Relaxed structures from a DFT study of Te on Si's site at the Lomer edge dislocation in Si (Fd-3m)

They can include metastable forms and reference structures, such as a clean host or a free molecule. Learned potentials proposed many of the starting structures, and made any amorphous part.

The defect in the dipole's cell (Si559Te), relaxed in r2SCAN:
560
Lattice="19.118 -19.3038 -1.9265 19.1181 19.3038 1.9234 0 0 15.3992" pbc="T T T"
Si 19.199 -17.257 -0.001
Si 17.388 -15.851 0
Si 21.219 -15.877 0
Si 19.638 -11.767 0
Si 23.507 -11.772 0.014
Si 15.886 -11.692 0.002
Si 12.127 -11.556 -0.001
Si 25.465 -10.378 0.004
Si 10.195 -10.29 -0.001
Si 14.052 -10.29 0.002
Si 17.794 -10.346 0.037
Si 8.276 -6.471 0
Si 12.119 -6.465 0.001
Si 15.82 -6.298 0.016
Si 23.401 -6.174 0.004
Si 27.349 -6.037 -0.002
Si 31.271 -6.035 -0.003
Si 10.195 -5.234 -0.001
Si 6.491 -5.024 -0.001
Si 13.895 -5.005 0.001
Si 17.524 -4.753 0.019
Si 21.442 -4.773 0.004
Si 25.291 -4.74 -0.005
Si 33.334 -4.74 -0.002
Si 29.31 -4.571 -0.002
Si 9.005 -1.247 -0.001
Si 11.386 -1.237 0
Si 5.415 -0.769 0
Si 1.541 -0.714 0
Si 14.963 -0.739 0
Si 18.833 -0.69 0.001
Si 22.707 -0.661 -0.001
Si 35.901 -0.67 -0.003
Si 26.654 -0.544 -0.002
Si 31.956 -0.546 -0.003
Si 21.584 -10.411 0.051
Si 19.5 -5.997 0.248
Si 18.848 -18.599 1.924
Si 17.579 -14.495 1.925
Si 21.403 -14.509 1.926
Si 23.414 -13.165 1.938
Si 19.535 -13.124 1.932
Si 15.826 -13.002 1.931
Si 10.196 -9.009 1.924
Si 14.048 -9.007 1.927
Si 17.775 -8.977 1.937
Si 21.571 -8.96 1.932
Si 25.459 -8.942 1.926
Si 29.313 -8.928 1.923
Si 8.263 -7.746 1.924
Si 12.126 -7.741 1.925
Si 15.888 -7.616 1.934
Si 23.484 -7.572 1.93
Si 27.379 -7.484 1.924
Si 10.199 -3.989 1.925
Si 6.585 -3.724 1.924
Si 13.812 -3.703 1.927
Si 17.372 -3.417 1.95
Si 21.209 -3.423 1.939
Si 25.155 -3.346 1.923
Si 33.459 -3.343 1.923
Si 29.306 -3.111 1.923
Si 8.506 -2.479 1.924
Si 11.883 -2.469 1.925
Si 4.988 -2.101 1.925
Si 15.389 -2.057 1.934
Si 19.194 -2.028 1.925
Si 23.051 -2.008 1.927
Si 35.566 -2.023 1.922
Si 27.05 -1.895 1.922
Si 31.563 -1.896 1.922
Si 7.947 1.89 1.925
Si 12.447 1.904 1.925
Si 3.943 2.014 1.926
Si 16.444 2.029 1.925
Si 20.298 2.056 1.924
Si 24.095 2.099 1.923
Si 34.517 2.095 1.922
Si 27.619 2.479 1.922
Si 30.997 2.476 1.923
Si 10.197 3.114 1.925
Si 6.051 3.333 1.926
Si 14.342 3.353 1.925
Si 18.284 3.445 1.924
Si 22.108 3.463 1.923
Si 25.695 3.721 1.922
Si 32.921 3.719 1.922
Si 29.31 3.993 1.922
Si 8.268 7.478 1.927
Si 12.132 7.485 1.925
Si 16.034 7.574 1.924
Si 19.876 7.565 1.923
Si 23.612 7.624 1.923
Si 27.381 7.748 1.922
Si 10.2 8.927 1.925
Si 14.056 8.938 1.924
Si 17.953 8.959 1.924
Si 21.722 8.985 1.923
Si 25.456 9.01 1.923
Si 23.682 12.993 1.923
Si 16.109 13.137 1.924
Si 19.976 13.108 1.924
Si 18.111 14.496 1.924
Si 21.928 14.486 1.923
Si 19.633 -7.578 1.975
Si 19.198 -17.256 3.849
Si 19.633 -11.745 3.849
Si 23.48 -11.743 3.849
Si 12.125 -11.556 3.849
Si 25.457 -10.375 3.849
Si 10.194 -10.291 3.849
Si 8.276 -6.472 3.849
Si 12.12 -6.465 3.849
Si 27.349 -6.035 3.848
Si 31.271 -6.034 3.848
Si 10.196 -5.236 3.849
Si 6.491 -5.025 3.849
Si 13.9 -5.011 3.849
Si 25.292 -4.74 3.848
Si 33.334 -4.74 3.847
Si 29.31 -4.572 3.848
Si 9.004 -1.247 3.849
Si 1.54 -0.714 3.85
Si 35.901 -0.67 3.847
Si 26.655 -0.544 3.847
Si 31.956 -0.546 3.847
Si 20.651 0.716 3.85
Si 24.523 0.768 3.849
Si 34.092 0.762 3.847
Si 28.116 1.244 3.846
Si 30.498 1.243 3.848
Si 10.196 4.574 3.85
Si 14.213 4.748 3.849
Si 18.104 4.815 3.848
Si 21.922 4.819 3.848
Si 25.605 5.024 3.847
Si 33.012 5.02 3.848
Si 29.311 5.239 3.847
Si 12.156 6.039 3.849
Si 16.106 6.173 3.849
Si 19.971 6.198 3.848
Si 23.677 6.311 3.847
Si 27.389 6.473 3.847
Si 31.233 6.473 3.847
Si 17.954 10.349 3.849
Si 21.723 10.32 3.848
Si 25.457 10.294 3.848
Si 14.055 10.371 3.849
Si 16.035 11.735 3.849
Si 19.878 11.741 3.848
Si 23.613 11.68 3.848
Si 12.129 11.822 3.849
Si 22.119 15.842 3.848
Si 18.29 15.866 3.849
Si 20.308 17.247 3.848
Si 17.388 -15.85 3.85
Si 21.217 -15.877 3.851
Si 15.893 -11.682 3.85
Si 21.561 -10.358 3.853
Si 14.05 -10.294 3.851
Si 17.787 -10.326 3.855
Si 15.828 -6.297 3.855
Si 19.534 -6.178 3.869
Si 23.401 -6.166 3.853
Si 17.581 -4.805 3.851
Si 21.407 -4.806 3.853
Si 11.385 -1.236 3.85
Si 5.414 -0.769 3.85
Si 14.96 -0.737 3.857
Si 18.834 -0.692 3.851
Si 22.709 -0.657 3.852
Si 7.549 0.542 3.85
Si 12.836 0.559 3.854
Si 3.605 0.662 3.851
Si 16.779 0.68 3.852
Si 6.187 4.721 3.856
Si 8.24 6.031 3.852
Si 18.847 -18.6 5.773
Si 17.579 -14.491 5.773
Si 21.399 -14.503 5.773
Si 19.534 -13.116 5.773
Si 23.402 -13.146 5.772
Si 15.826 -12.998 5.774
Si 10.197 -9.009 5.774
Si 14.052 -9.005 5.773
Si 17.787 -8.979 5.773
Si 21.563 -8.961 5.773
Si 25.455 -8.94 5.772
Si 29.312 -8.928 5.772
Si 8.263 -7.747 5.774
Si 12.128 -7.742 5.773
Si 15.896 -7.618 5.773
Si 19.639 -7.568 5.773
Si 23.479 -7.574 5.773
Si 27.378 -7.484 5.772
Si 10.199 -3.99 5.773
Si 6.585 -3.725 5.774
Si 13.81 -3.707 5.773
Si 17.387 -3.445 5.773
Si 21.213 -3.431 5.773
Si 25.156 -3.342 5.772
Si 33.459 -3.343 5.772
Si 29.307 -3.11 5.772
Si 8.506 -2.481 5.773
Si 11.883 -2.47 5.774
Si 4.988 -2.102 5.775
Si 15.4 -2.076 5.773
Si 19.196 -2.037 5.773
Si 23.052 -2.013 5.773
Si 35.566 -2.023 5.772
Si 27.051 -1.893 5.773
Si 31.563 -1.896 5.772
Si 7.948 1.888 5.777
Si 12.441 1.909 5.774
Si 3.942 2.014 5.776
Si 16.44 2.034 5.773
Si 20.296 2.059 5.773
Si 24.097 2.101 5.773
Si 34.517 2.096 5.772
Si 27.618 2.478 5.771
Si 30.997 2.476 5.773
Si 10.195 3.117 5.775
Si 6.053 3.329 5.779
Si 14.338 3.356 5.774
Si 18.282 3.448 5.773
Si 22.108 3.463 5.773
Si 25.696 3.722 5.772
Si 32.92 3.719 5.773
Si 29.309 3.992 5.772
Si 8.262 7.481 5.774
Si 12.129 7.485 5.774
Si 16.033 7.574 5.774
Si 19.876 7.565 5.773
Si 23.611 7.623 5.773
Si 27.38 7.747 5.773
Si 10.196 8.928 5.774
Si 14.055 8.938 5.774
Si 17.952 8.959 5.774
Si 21.721 8.985 5.773
Si 25.455 9.01 5.773
Si 23.681 12.992 5.772
Si 16.109 13.137 5.774
Si 19.976 13.108 5.773
Si 18.111 14.496 5.773
Si 21.928 14.486 5.773
Si 19.198 -17.256 7.697
Si 21.217 -15.877 7.695
Si 17.388 -15.85 7.695
Si 15.893 -11.682 7.697
Si 19.633 -11.745 7.697
Si 23.48 -11.743 7.696
Si 12.125 -11.556 7.698
Si 21.561 -10.358 7.692
Si 25.457 -10.375 7.696
Si 10.194 -10.29 7.698
Si 14.05 -10.294 7.696
Si 17.787 -10.326 7.692
Si 8.276 -6.472 7.699
Si 12.12 -6.465 7.697
Si 15.828 -6.297 7.692
Si 19.534 -6.178 7.676
Si 23.401 -6.166 7.692
Si 27.349 -6.035 7.697
Si 31.271 -6.035 7.697
Si 10.196 -5.236 7.699
Si 6.491 -5.025 7.699
Si 13.9 -5.01 7.697
Si 17.581 -4.805 7.695
Si 21.407 -4.806 7.693
Si 25.292 -4.74 7.696
Si 33.334 -4.74 7.697
Si 29.31 -4.572 7.697
Si 9.005 -1.25 7.698
Si 11.385 -1.237 7.698
Si 5.414 -0.77 7.699
Si 1.54 -0.714 7.699
Si 14.96 -0.737 7.689
Si 18.833 -0.692 7.695
Si 22.708 -0.656 7.694
Si 35.9 -0.67 7.697
Si 26.654 -0.544 7.698
Si 31.956 -0.546 7.697
Si 7.551 0.537 7.699
Si 12.836 0.558 7.693
Si 3.605 0.661 7.699
Si 16.779 0.68 7.694
Si 20.651 0.717 7.696
Si 24.523 0.769 7.697
Si 34.092 0.762 7.696
Si 28.115 1.244 7.697
Si 30.498 1.243 7.698
Si 10.194 4.575 7.699
Si 6.178 4.733 7.699
Si 14.212 4.749 7.699
Si 18.104 4.815 7.698
Si 21.922 4.819 7.698
Si 25.605 5.024 7.698
Si 33.014 5.022 7.697
Si 29.31 5.238 7.697
Si 8.236 6.033 7.699
Si 12.155 6.039 7.699
Si 16.105 6.173 7.699
Si 19.971 6.199 7.698
Si 23.677 6.311 7.698
Si 27.389 6.472 7.698
Si 31.231 6.472 7.697
Si 17.953 10.349 7.699
Si 21.723 10.32 7.698
Si 25.457 10.294 7.698
Si 14.054 10.372 7.699
Si 16.035 11.735 7.699
Si 19.878 11.741 7.698
Si 23.613 11.68 7.698
Si 12.129 11.822 7.699
Si 22.119 15.841 7.698
Si 18.29 15.866 7.698
Si 20.308 17.247 7.698
Si 18.848 -18.599 9.622
Si 17.579 -14.495 9.621
Si 21.403 -14.509 9.62
Si 23.414 -13.165 9.607
Si 19.535 -13.124 9.613
Si 15.826 -13.002 9.617
Si 10.196 -9.009 9.623
Si 14.048 -9.007 9.619
Si 17.775 -8.977 9.609
Si 21.57 -8.96 9.613
Si 25.458 -8.942 9.619
Si 29.313 -8.929 9.621
Si 8.263 -7.746 9.624
Si 12.126 -7.741 9.622
Si 15.888 -7.615 9.612
Si 19.633 -7.577 9.57
Si 23.484 -7.572 9.615
Si 27.379 -7.484 9.621
Si 10.199 -3.99 9.623
Si 6.585 -3.725 9.624
Si 13.813 -3.703 9.619
Si 17.372 -3.417 9.595
Si 21.209 -3.423 9.606
Si 25.155 -3.346 9.621
Si 33.459 -3.343 9.622
Si 29.306 -3.111 9.622
Si 8.506 -2.48 9.624
Si 11.883 -2.47 9.623
Si 4.988 -2.102 9.624
Si 15.389 -2.057 9.612
Si 19.194 -2.028 9.621
Si 23.051 -2.008 9.618
Si 35.566 -2.023 9.622
Si 27.049 -1.895 9.623
Si 31.563 -1.896 9.622
Si 7.949 1.887 9.621
Si 12.447 1.903 9.621
Si 3.942 2.014 9.623
Si 16.443 2.028 9.621
Si 20.298 2.056 9.622
Si 24.095 2.098 9.623
Si 34.517 2.096 9.621
Si 27.619 2.479 9.622
Si 30.996 2.476 9.623
Si 10.198 3.113 9.621
Si 6.054 3.329 9.618
Si 14.342 3.353 9.622
Si 18.284 3.445 9.622
Si 22.108 3.463 9.623
Si 25.695 3.721 9.623
Si 32.92 3.719 9.621
Si 29.309 3.993 9.622
Si 8.262 7.481 9.623
Si 12.129 7.486 9.623
Si 16.033 7.574 9.623
Si 19.876 7.565 9.623
Si 23.611 7.624 9.623
Si 27.38 7.748 9.622
Si 10.196 8.928 9.623
Si 14.055 8.938 9.623
Si 17.952 8.959 9.623
Si 21.721 8.985 9.623
Si 25.456 9.01 9.623
Si 23.681 12.992 9.622
Si 16.109 13.137 9.624
Si 19.976 13.108 9.623
Si 18.111 14.496 9.623
Si 21.928 14.486 9.623
Si 19.5 -5.995 11.295
Si 19.199 -17.257 11.547
Si 17.389 -15.852 11.546
Si 21.219 -15.877 11.545
Si 19.638 -11.768 11.546
Si 23.507 -11.771 11.531
Si 15.886 -11.691 11.545
Si 12.127 -11.556 11.548
Si 21.584 -10.41 11.494
Si 25.466 -10.379 11.54
Si 10.195 -10.29 11.548
Si 14.052 -10.29 11.545
Si 17.794 -10.346 11.509
Si 8.276 -6.471 11.549
Si 12.119 -6.465 11.546
Si 15.82 -6.298 11.531
Si 23.4 -6.174 11.541
Si 27.349 -6.037 11.546
Si 31.271 -6.035 11.547
Si 10.196 -5.234 11.549
Si 6.491 -5.025 11.549
Si 13.895 -5.005 11.546
Si 17.524 -4.752 11.526
Si 21.442 -4.772 11.54
Si 25.291 -4.74 11.549
Si 33.334 -4.74 11.547
Si 29.309 -4.571 11.547
Si 9.006 -1.247 11.548
Si 11.386 -1.237 11.548
Si 5.414 -0.769 11.549
Si 1.54 -0.714 11.549
Si 14.963 -0.739 11.545
Si 18.832 -0.69 11.545
Si 22.706 -0.661 11.547
Si 35.901 -0.67 11.546
Si 26.654 -0.543 11.547
Si 31.956 -0.546 11.547
Si 7.549 0.542 11.548
Si 12.839 0.556 11.547
Si 3.605 0.662 11.548
Si 16.781 0.679 11.547
Si 20.653 0.715 11.547
Si 24.521 0.766 11.548
Si 34.092 0.762 11.546
Si 28.115 1.244 11.547
Si 30.498 1.243 11.548
Si 10.198 4.572 11.547
Si 6.187 4.721 11.542
Si 14.215 4.746 11.547
Si 18.105 4.813 11.548
Si 21.922 4.819 11.548
Si 25.605 5.024 11.548
Si 33.013 5.02 11.546
Si 29.311 5.239 11.547
Si 8.24 6.03 11.546
Si 12.157 6.038 11.547
Si 16.107 6.172 11.548
Si 19.971 6.198 11.548
Si 23.677 6.311 11.547
Si 27.389 6.473 11.547
Si 31.233 6.473 11.546
Si 17.953 10.349 11.548
Si 21.723 10.32 11.548
Si 25.457 10.294 11.547
Si 14.055 10.371 11.548
Si 16.035 11.735 11.548
Si 19.878 11.741 11.548
Si 23.613 11.68 11.547
Si 12.129 11.822 11.548
Si 22.119 15.841 11.548
Si 18.29 15.866 11.548
Si 20.308 17.247 11.548
Si 18.848 -18.599 13.473
Si 17.578 -14.498 13.472
Si 21.405 -14.511 13.472
Si 23.407 -13.153 13.472
Si 19.536 -13.13 13.472
Si 15.829 -13.001 13.473
Si 21.809 -9.178 13.473
Si 17.638 -9.09 13.473
Si 10.196 -9.01 13.473
Si 14.044 -9.01 13.473
Si 25.48 -8.955 13.472
Si 29.322 -8.932 13.472
Si 8.263 -7.746 13.474
Si 12.124 -7.737 13.473
Si 15.867 -7.585 13.473
Si 23.527 -7.568 13.472
Te 19.692 -7.521 13.471
Si 27.391 -7.486 13.472
Si 10.2 -3.989 13.473
Si 6.586 -3.724 13.474
Si 13.814 -3.705 13.473
Si 17.382 -3.423 13.472
Si 21.205 -3.428 13.472
Si 25.153 -3.346 13.472
Si 33.459 -3.343 13.472
Si 29.306 -3.111 13.472
Si 8.507 -2.479 13.473
Si 11.885 -2.469 13.474
Si 4.989 -2.101 13.474
Si 15.394 -2.064 13.472
Si 19.196 -2.025 13.473
Si 23.051 -2.015 13.472
Si 35.566 -2.023 13.471
Si 27.048 -1.894 13.472
Si 31.563 -1.896 13.472
Si 7.947 1.89 13.473
Si 12.448 1.903 13.473
Si 3.943 2.014 13.473
Si 16.444 2.029 13.473
Si 20.298 2.055 13.472
Si 24.095 2.098 13.473
Si 34.517 2.095 13.471
Si 27.619 2.479 13.472
Si 30.997 2.476 13.473
Si 10.198 3.114 13.473
Si 6.051 3.333 13.472
Si 14.342 3.353 13.473
Si 18.284 3.445 13.473
Si 22.108 3.462 13.473
Si 25.695 3.721 13.472
Si 32.921 3.719 13.471
Si 29.309 3.993 13.472
Si 8.269 7.477 13.471
Si 12.133 7.484 13.473
Si 16.035 7.572 13.473
Si 19.876 7.564 13.473
Si 23.612 7.623 13.472
Si 27.381 7.748 13.472
Si 10.2 8.926 13.472
Si 14.057 8.937 13.473
Si 17.953 8.958 13.473
Si 21.722 8.985 13.472
Si 25.456 9.01 13.472
Si 23.682 12.993 13.472
Si 16.109 13.137 13.473
Si 19.976 13.108 13.473
Si 18.111 14.496 13.473
Si 21.928 14.486 13.473
Si 7.549 0.542 15.399
Si 12.839 0.556 15.399
Si 3.606 0.662 15.399
Si 16.781 0.679 15.398
Si 20.653 0.715 15.397
Si 24.521 0.765 15.397
Si 34.093 0.762 15.396
Si 28.115 1.244 15.396
Si 30.498 1.243 15.397
Si 10.197 4.572 15.399
Si 6.182 4.728 15.399
Si 14.215 4.747 15.399
Si 18.105 4.813 15.398
Si 21.922 4.819 15.398
Si 25.605 5.023 15.397
Si 33.014 5.021 15.397
Si 29.312 5.239 15.397
Si 8.239 6.033 15.399
Si 12.157 6.038 15.399
Si 16.107 6.172 15.399
Si 19.972 6.198 15.398
Si 23.677 6.31 15.397
Si 27.39 6.472 15.397
Si 31.234 6.473 15.396
Si 17.955 10.348 15.398
Si 21.723 10.32 15.397
Si 25.458 10.294 15.397
Si 14.058 10.371 15.398
Si 16.037 11.735 15.398
Si 19.879 11.741 15.398
Si 23.613 11.681 15.397
Si 12.134 11.821 15.398
Si 22.119 15.842 15.398
Si 18.29 15.866 15.398
Si 20.308 17.247 15.397
